Relaxed structures: Fm-3m SnTe(100) on Fm-3m PbSe(100)

1 cell of SnTe(100) on 1 of PbSe(100), with [01-1] along [011]; the film is strained by −3.0% and −3.0% in the plane and +0.2% along its normal. The learned potential PET-MAD placed the film on the substrate, for up to three pairs of terminations. DFT then relaxed up to 6 Å on each side of the interface, with the rest of the substrate held and the rest of the film rigid, and the same atoms of each slab alone.

The interface (8 Pb, 8 Se, 7 Sn and 7 Te atoms), relaxed in r2SCAN+rVV10:
30
Lattice="4.3452 0 0 0 4.3452 0 0 0 57.6" pbc="T T F"
Pb 2.167 2.171 6.982
Se 4.343 4.338 6.961
Pb 4.342 0 9.859
Se 2.168 2.169 9.866
Se 0 0 13.068
Pb 2.173 2.173 13.068
Pb 0 0 16.14
Se 2.173 2.173 16.14
Se 0 0 19.213
Pb 2.173 2.173 19.213
Pb 0 0 22.285
Se 2.173 2.173 22.285
Se 0 4.332 25.339
Pb 2.174 2.16 25.374
Pb 0.001 4.324 28.398
Se 2.175 2.147 28.472
Sn 2.176 2.138 31.505
Te 0.004 4.31 31.604
Te 2.177 2.135 34.706
Sn 0.006 4.306 34.753
Sn 2.18 2.13 37.886
Te 0.008 4.303 37.886
Te 2.18 2.13 41.062
Sn 0.008 4.303 41.062
Sn 2.18 2.13 44.239
Te 0.008 4.303 44.239
Te 2.169 2.13 47.449
Sn 4.344 4.309 47.518
Sn 2.181 2.134 50.452
Te 0.004 4.3 50.593

The strained slab of Fm-3m SnTe(100) alone (7 Sn and 7 Te atoms), relaxed in r2SCAN+rVV10:
14
Lattice="4.3452 0 0 0 4.3452 0 0 0 33.6" pbc="T T F"
Te 4.345 4.297 7.274
Sn 2.179 2.135 7.409
Sn 0.011 4.296 10.342
Te 2.183 2.118 10.407
Sn 2.187 2.121 13.618
Te 0.014 4.294 13.618
Te 2.187 2.121 16.795
Sn 0.014 4.294 16.795
Sn 2.187 2.121 19.972
Te 0.014 4.294 19.972
Te 2.175 2.122 23.181
Sn 0.005 4.3 23.25
Sn 2.187 2.125 26.185
Te 0.011 4.291 26.326
